Relaxed crystal structures

Mo2S3 (P21/m), relaxed in PBEsol:
{"group": "P2_1/m", "cell": {"a": 6.056, "b": 3.158, "c": 8.528, "beta": 102.59}, "sites": [["Mo", "2e", 0.11, 0.25, 0.1291], ["Mo", "2e", 0.311, 0.25, 0.51], ["S", "2e", 0.5073, 0.25, 0.3004], ["S", "2e", 0.7245, 0.25, 0.016], ["S", "2e", 0.975, 0.25, 0.657]]}
